Relaxed surfaces of SbHg2Ag2Zr15 (R-3c)

Miller indices refer to the conventional cell with roughly a = 7.8 Å, c = 48.1 Å. A slab's termination, or an adsorbate's site, needn't be the most stable one. Unless it was free, the lattice is the bulk crystal's, which may come from another functional.

A (11-20) slab (12 Ag, 12 Hg, 6 Sb and 90 Zr atoms), relaxed in r2SCAN+rVV10 with the first 40 atoms held:
120
Lattice="13.5901 0 0 4.53 16.025 0 0 0 25.8067" pbc="T T F"
Zr 8.508 2.4 11.427
Zr 14.142 5.612 11.427
Zr 9.62 8.809 11.423
Zr 5.105 12.019 11.436
Zr 8.486 12.019 11.436
Zr 17.56 15.228 11.423
Zr 5.102 2.4 11.461
Zr 3.958 5.612 11.461
Zr 13.011 8.809 11.456
Zr 14.169 15.228 11.456
Zr 2.284 0.797 12.418
Zr 13.57 2.4 12.417
Zr 11.325 4.006 12.412
Zr 9.08 5.612 12.417
Zr 6.776 7.216 12.418
Zr 4.549 8.809 12.426
Zr 15.835 10.413 12.427
Zr 13.59 12.019 12.432
Zr 11.345 13.625 12.427
Zr 9.041 15.228 12.426
Zr 7.355 0.797 13.421
Zr 10.746 0.797 13.389
Zr 2.84 4.006 13.408
Zr 6.221 4.006 13.408
Zr 11.904 7.216 13.389
Zr 15.295 7.216 13.421
Zr 7.367 10.413 13.383
Zr 10.773 10.413 13.417
Zr 6.223 13.625 13.383
Zr 16.407 13.625 13.417
Sb 0 0 14.384
Ag 4.53 1.602 14.384
Hg 9.06 3.212 14.384
Hg 13.59 4.801 14.384
Ag 4.53 6.411 14.384
Sb 9.06 8.013 14.384
Ag 13.59 9.614 14.384
Hg 4.53 11.224 14.384
Hg 9.06 12.813 14.384
Ag 13.59 14.423 14.384
Zr 2.674 8.61 7.6
Zr 11.77 11.81 7.644
Zr 15.41 12.227 7.644
Zr 10.916 15.428 7.6
Zr 11.767 2.233 7.711
Zr 1.82 2.579 7.653
Zr 7.24 5.433 7.653
Zr 10.883 5.78 7.711
Zr 6.365 9.005 7.707
Zr 7.225 15.033 7.707
Zr 9.059 0.757 8.52
Zr 6.775 2.385 8.524
Zr 4.53 4.006 8.486
Zr 2.285 5.628 8.524
Zr 13.591 7.256 8.52
Zr 11.319 8.819 8.509
Zr 9.059 10.426 8.501
Zr 6.795 12.019 8.542
Zr 4.531 13.611 8.501
Zr 15.861 15.218 8.509
Zr 0.57 0.793 9.398
Zr 3.994 0.804 9.372
Zr 9.629 4.013 9.423
Zr 13.022 4 9.423
Zr 5.066 7.208 9.372
Zr 8.49 7.22 9.398
Zr 3.951 10.41 9.398
Zr 14.174 10.403 9.367
Zr 9.639 13.628 9.398
Zr 13.007 13.635 9.367
Sb 6.804 0.002 10.472
Ag 11.329 1.605 10.495
Hg 2.266 3.199 10.497
Hg 6.794 4.814 10.497
Ag 11.322 6.407 10.495
Sb 15.846 8.01 10.472
Ag 6.781 9.605 10.495
Hg 11.335 11.229 10.494
Hg 15.845 12.809 10.494
Ag 6.809 14.432 10.495
Zr 1.681 2.351 15.31
Zr 7.379 5.661 15.31
Zr 2.866 8.838 15.341
Zr 10.724 15.199 15.341
Zr 11.926 2.424 15.407
Zr 10.724 5.589 15.407
Zr 6.221 8.791 15.423
Zr 11.902 12.045 15.357
Zr 15.278 11.993 15.357
Zr 7.369 15.247 15.423
Zr 8.998 0.771 16.329
Zr 4.53 4.006 16.278
Zr 13.652 7.242 16.329
Zr 11.335 8.791 16.283
Zr 9.032 10.41 16.296
Zr 6.795 12.019 16.273
Zr 4.558 13.628 16.296
Zr 15.845 15.246 16.283
Zr 6.793 2.351 16.351
Zr 2.267 5.661 16.351
Zr 0.528 0.66 17.312
Zr 4.119 0.921 17.338
Zr 9.537 3.928 17.313
Zr 13.113 4.085 17.313
Zr 4.941 7.091 17.338
Zr 8.532 7.352 17.312
Zr 14.08 10.266 17.325
Zr 13.1 13.771 17.325
Zr 4.033 10.477 17.39
Zr 9.557 13.561 17.39
Ag 11.295 1.614 18.094
Hg 2.247 3.137 18.115
Hg 6.813 4.876 18.115
Ag 11.355 6.399 18.094
Ag 6.775 9.667 18.145
Hg 11.339 11.252 18.104
Hg 15.841 12.785 18.104
Ag 6.815 14.371 18.145
Sb 2.309 8.105 18.217
Sb 11.281 15.933 18.217

A (10-17) slab (12 Ag, 12 Hg, 6 Sb and 90 Zr atoms), relaxed in r2SCAN+rVV10 with the first 63 atoms held:
120
Lattice="7.8463 0 0 -3.9231 22.543 0 0 0 30.9359" pbc="T T F"
Zr 4.918 6.669 11.86
Hg 0 12.295 11.853
Zr 2.96 17.936 11.855
Zr 1.956 2.383 12.073
Zr -0.966 9.383 12.323
Ag 3.923 15.032 12.33
Zr 1 20.661 12.329
Zr 1.958 5.143 12.583
Zr 6.87 0.851 12.808
Zr 4.899 12.134 12.82
Sb 0 17.764 12.814
Zr 1.965 7.842 13.045
Zr 4.89 3.601 13.305
Zr -1 14.866 13.298
Ag 3.923 20.496 13.297
Zr 1.967 10.602 13.555
Hg 3.923 0.69 13.775
Zr -0.995 6.315 13.768
Zr -2.96 17.591 13.773
Zr 1.971 13.323 14.021
Hg 0 3.413 14.268
Zr 4.886 9.054 14.27
Zr -0.995 20.33 14.275
Zr 1.967 16.044 14.488
Zr 0.966 0.502 14.738
Ag 3.923 6.15 14.746
Zr -1 11.779 14.745
Zr 1.965 18.804 14.998
Zr 2.947 3.252 15.235
Sb 0 8.882 15.229
Zr 4.899 14.512 15.223
Zr 1.958 21.503 15.46
Zr 1 5.984 15.714
Ag 3.923 11.614 15.713
Zr -0.966 17.262 15.72
Zr 5.879 1.72 15.97
Zr 2.96 8.71 16.188
Hg 0 14.351 16.19
Zr -2.928 19.976 16.183
Zr 5.875 4.441 16.437
Zr 2.96 0.172 16.686
Zr 0.995 11.449 16.69
Hg 3.923 17.074 16.683
Zr 5.879 7.162 16.903
Zr 1 2.897 17.16
Zr 2.957 14.163 17.153
Ag 0 19.811 17.161
Zr 5.881 9.922 17.413
Sb 0 0 17.644
Zr 2.947 5.63 17.638
Zr 0.976 16.913 17.65
Zr -1.958 12.621 17.876
Ag 3.923 2.732 18.128
Zr 0.966 8.38 18.135
Zr 2.923 19.646 18.129
Zr -1.956 15.381 18.385
Hg 0 5.469 18.606
Zr 2.928 11.094 18.598
Zr 0.963 22.371 18.603
Zr -1.952 18.102 18.852
Zr 6.851 2.567 19.106
Hg 3.923 8.192 19.098
Zr 0.963 13.833 19.101
Ag 0.068 10.2 7.753
Sb 3.858 12.994 8.062
Zr 0.731 7.301 8.219
Zr 3.103 10.139 8.51
Zr 6.135 5.604 8.986
Zr 0.91 12.824 9.017
Zr 5.829 8.459 9.179
Zr 1.116 4.364 9.435
Zr 5.843 11.265 9.64
Zr 3.217 15.5 9.56
Hg 0.063 21.168 9.564
Zr 2.936 7.048 9.887
Zr 0.831 18.291 9.982
Ag -0.054 1.509 10.079
Zr -1.965 13.991 10.116
Sb 3.931 4.108 10.426
Zr 1.004 9.738 10.398
Zr 3.062 21.065 10.455
Zr -1.903 16.724 10.666
Zr 4.767 1.225 10.845
Zr 2.945 12.494 10.885
Ag 0.034 6.858 10.966
Zr -1.969 19.461 11.161
Zr 0.98 15.264 11.267
Zr 6.889 3.974 11.384
Hg 3.927 9.581 11.374
Zr -1.993 22.204 11.609
Zr -1.974 20.804 19.321
Ag -0.018 10.934 19.569
Zr 2.885 16.535 19.592
Zr 4.893 5.267 19.663
Zr 1.932 1.044 19.829
Zr 0.929 19.287 20.011
Zr -1.007 8.013 20.087
Sb 3.92 13.656 20.055
Zr 1.948 3.742 20.31
Ag -0.05 16.411 20.427
Zr 3.087 21.986 20.539
Zr 4.898 10.771 20.568
Zr 1.971 6.471 20.788
Zr 4.693 2.152 20.887
Hg 3.908 19.094 20.978
Zr -0.996 13.486 21.065
Zr 1.961 9.228 21.22
Zr -0.797 4.931 21.408
Hg 0.03 21.764 21.41
Zr 4.847 16.156 21.611
Zr 1.97 11.971 21.737
Zr 4.732 7.697 21.968
Zr -1.151 18.897 21.981
Zr 2.01 14.767 22.202
Zr -0.845 10.444 22.379
Zr 1.783 17.689 22.443
Ag -0.042 7.533 22.754
Zr 4.696 13.113 22.895
Zr -0.619 15.939 23.09
Hg 3.97 10.246 23.349

A (0 1 -1 11) slab (12 Ag, 12 Hg, 6 Sb and 90 Zr atoms), relaxed in r2SCAN+rVV10 with the first 48 atoms held:
120
Lattice="7.8463 0 0 3.9231 29.6238 0 0 0 27.2955" pbc="T T F"
Zr 5.875 2.36 11.529
Zr 6.846 13.926 11.708
Ag 7.846 21.33 11.714
Zr 8.813 28.746 11.703
Zr 5.889 10.689 11.883
Hg 7.846 0.025 12.087
Zr 6.884 7.435 12.081
Zr 4.918 22.252 12.078
Zr 5.89 19.009 12.257
Zr 2.947 0.938 12.444
Sb 3.923 8.337 12.448
Zr 4.899 15.736 12.453
Zr 5.879 27.288 12.64
Zr 8.809 9.239 12.815
Hg 7.846 16.649 12.81
Zr 6.851 24.045 12.819
Zr 1.958 5.985 13.014
Zr 1 2.748 13.189
Zr 2.957 17.552 13.194
Ag 3.923 24.968 13.183
Zr 1.971 14.314 13.367
Zr 2.957 11.076 13.541
Zr 8.847 25.881 13.546
Ag 3.923 3.66 13.552
Zr 9.804 22.643 13.721
Zr 6.851 4.583 13.916
Hg 7.846 11.979 13.924
Zr 8.809 19.389 13.919
Zr 5.879 1.34 14.095
Zr 4.899 12.892 14.282
Sb 3.923 20.291 14.286
Zr 10.793 27.69 14.291
Zr 5.89 9.619 14.478
Hg 7.846 28.603 14.648
Zr 4.918 6.376 14.657
Zr 6.884 21.193 14.653
Zr 5.889 17.94 14.852
Ag 7.846 7.298 15.021
Zr 6.846 14.702 15.027
Zr 4.89 29.506 15.032
Zr 5.875 26.268 15.205
Zr 2.923 8.211 15.383
Ag 3.923 15.615 15.39
Zr 4.89 23.031 15.379
Zr 1.965 4.974 15.559
Zr 2.96 1.72 15.757
Zr 8.841 16.537 15.754
Hg 7.846 23.934 15.762
Zr 5.907 29.411 7.694
Zr 6.597 26.062 7.91
Ag 3.849 27.233 8.205
Zr 9.661 24.867 8.536
Zr 8.718 27.892 8.49
Zr 2.849 12.967 8.749
Sb 7.808 14.105 8.803
Zr 8.972 21.4 8.984
Zr 5.751 3.417 9.057
Zr 6.82 0.219 9.244
Zr 4.896 14.901 9.243
Hg 3.921 22.449 9.202
Zr 5.798 11.877 9.346
Ag 3.88 1.096 9.504
Zr 6.956 23.265 9.481
Zr 5.085 8.298 9.718
Zr 5.931 20.158 9.685
Zr 0.916 1.957 9.903
Zr 6.865 16.769 9.938
Ag 7.877 9.504 10.02
Zr 5.9 28.322 10.099
Hg 3.965 17.701 10.244
Zr 3.005 10.239 10.292
Zr 4.861 25.078 10.262
Zr 2.081 7.161 10.371
Zr 9.825 15.373 10.637
Zr 8.808 18.6 10.63
Sb 7.811 25.979 10.625
Zr 2.918 3.768 10.704
Hg 7.834 4.734 10.872
Zr 8.861 12.159 10.991
Zr 10.708 26.884 10.963
Zr 9.74 23.687 11.164
Zr 2.946 20.375 11.346
Zr 4.824 5.597 11.369
Ag 3.951 13.027 11.424
Sb 7.861 2.651 16.106
Zr 8.814 10.021 16.098
Zr 1.976 13.209 16.098
Zr 10.844 24.909 16.122
Zr 9.748 21.562 16.321
Zr 4.9 3.549 16.486
Hg 3.97 10.909 16.49
Zr 2.896 18.35 16.46
Zr 5.927 0.304 16.673
Zr 6.873 11.857 16.793
Ag 7.85 19.252 16.78
Zr 8.765 26.673 16.83
Zr 5.952 8.459 17.047
Zr 6.986 5.363 17.247
Zr 4.919 20.202 17.192
Ag 3.905 27.561 17.24
Zr 4.916 13.714 17.476
Zr 5.914 16.902 17.545
Zr 6.789 28.449 17.487
Hg 3.958 6.178 17.553
Zr 1.155 7.218 17.753
Zr 5.926 25.124 17.863
Sb 7.838 14.569 17.959
Zr 6.952 22.053 18.049
Zr 2.9 15.555 18.149
Zr 1.869 3.777 18.195
Zr 0.878 0.742 18.276
Hg 3.942 22.84 18.258
Ag 3.867 1.406 18.541
Zr 9.029 23.971 18.48
Zr 6.632 2.57 18.817
Zr 9.71 20.521 18.906
Zr 8.759 17.368 18.971
Zr 9.783 28.728 19.046
Hg 3.836 18.22 19.307
Zr 6.766 19.323 19.402

A (11-23) slab (12 Ag, 12 Hg, 6 Sb and 90 Zr atoms), relaxed in r2SCAN+rVV10 with the first 42 atoms held:
120
Lattice="13.5901 0 0 -2.265 16.4983 0 0 0 26.2441" pbc="T T F"
Ag 6.795 13.077 11.123
Zr 6.776 5.61 11.311
Zr 2.84 2.258 11.508
Zr 6.221 2.258 11.508
Zr 5.105 10.509 11.499
Zr 8.486 10.509 11.499
Sb 11.325 14.632 11.504
Zr 4.549 7.156 11.697
Ag 2.265 16.188 11.885
Zr 2.245 8.714 12.08
Zr 3.97 13.63 12.249
Hg 9.06 1.254 12.268
Zr 1.705 5.372 12.285
Zr 11.904 5.38 12.253
Zr 0.579 13.622 12.281
Zr 0 10.272 12.466
Hg 0 2.797 12.645
Zr 11.345 11.833 12.843
Zr 1.713 0.236 13.013
Zr 11.897 0.228 13.046
Ag 4.53 4.361 13.028
Zr 7.367 8.486 13.008
Zr 10.773 8.478 13.041
Zr 9.041 13.391 13.223
Sb 9.06 5.917 13.409
Zr 6.814 14.941 13.595
Zr 10.754 3.347 13.81
Zr 7.347 3.356 13.777
Ag 0 7.473 13.79
Zr 2.817 11.598 13.805
Zr 6.223 11.606 13.772
Zr 6.775 0.001 13.975
Hg 4.53 9.037 14.173
Zr 4.53 1.561 14.352
Zr 2.825 6.462 14.534
Zr 1.686 14.71 14.537
Zr 6.216 6.454 14.565
Hg 9.06 10.58 14.551
Zr -1.705 14.702 14.569
Zr 2.285 3.12 14.738
Ag 0 12.144 14.933
Zr -0.019 4.677 15.121
Zr 11.707 11.262 7.779
Sb 4.512 15.517 7.781
Zr 12.889 2.847 7.894
Zr 9.668 3.402 7.927
Zr -0.052 6.22 7.887
Zr 1.765 11.68 7.922
Zr 11.437 8.139 7.952
Ag 11.144 0.612 8.217
Zr 9.12 9.547 8.438
Zr 7.251 14.423 8.413
Zr 8.533 6.232 8.537
Zr 10.849 14.852 8.537
Hg 2.174 2.131 8.587
Zr 5.317 6.294 8.647
Hg 6.76 3.677 8.833
Zr 6.782 11.205 8.814
Zr 5.036 1.094 9.11
Zr 3.828 9.493 9.146
Zr 4.548 12.743 9.085
Zr 8.484 1.153 9.177
Ag 11.284 5.335 9.242
Zr 0.566 9.458 9.159
Zr 2.26 14.334 9.436
Sb 2.337 6.851 9.574
Zr 0.023 15.869 9.85
Ag 6.773 8.419 9.949
Zr 9.64 12.546 9.878
Zr -0.621 12.558 9.91
Zr 0.516 4.293 9.977
Zr 3.928 4.298 9.994
Zr -0.059 0.909 10.258
Hg 11.36 9.962 10.419
Zr 11.285 2.538 10.545
Zr 9.618 7.406 10.74
Zr 8.515 15.563 10.684
Zr 5.1 15.665 10.743
Zr -0.5 7.395 10.759
Hg 2.245 11.516 10.801
Zr 9.058 4.064 10.932
Zr 9.574 1.313 15.292
Zr 13.017 1.315 15.304
Zr 1.656 9.559 15.264
Zr 11.893 9.67 15.334
Sb 4.555 13.72 15.283
Zr 11.351 6.204 15.496
Ag 9.029 15.252 15.652
Zr 9.054 7.788 15.843
Zr 5.035 4.484 16.042
Zr 8.53 4.464 16.082
Zr 7.376 12.721 16.112
Hg 2.283 0.293 16.15
Zr 10.776 12.698 16.197
Zr 6.764 9.257 16.254
Hg 6.68 1.883 16.506
Zr 4.584 10.953 16.579
Ag 11.31 3.383 16.831
Zr 0.609 7.556 16.757
Zr 4.047 7.621 16.916
Zr 2.246 12.593 16.888
Zr 2.998 15.706 16.926
Zr 6.241 15.769 16.887
Sb 2.268 5.032 17.259
Zr -0.011 13.994 17.315
Zr 3.863 2.397 17.405
Ag 6.894 6.509 17.448
Zr 0.505 2.53 17.499
Zr 9.562 10.42 17.547
Zr -0.525 10.787 17.635
Zr 11.202 15.643 17.627
Hg 11.5 8.168 17.929
Zr 11.2 0.585 18.05
Zr -0.708 5.439 18.136
Zr 8.967 2.426 18.157
Zr 9.78 5.821 18.186
Hg 2.302 9.815 18.157
Zr 4.957 13.526 18.226
Zr 8.632 13.856 18.305
Ag 6.895 11.232 18.555
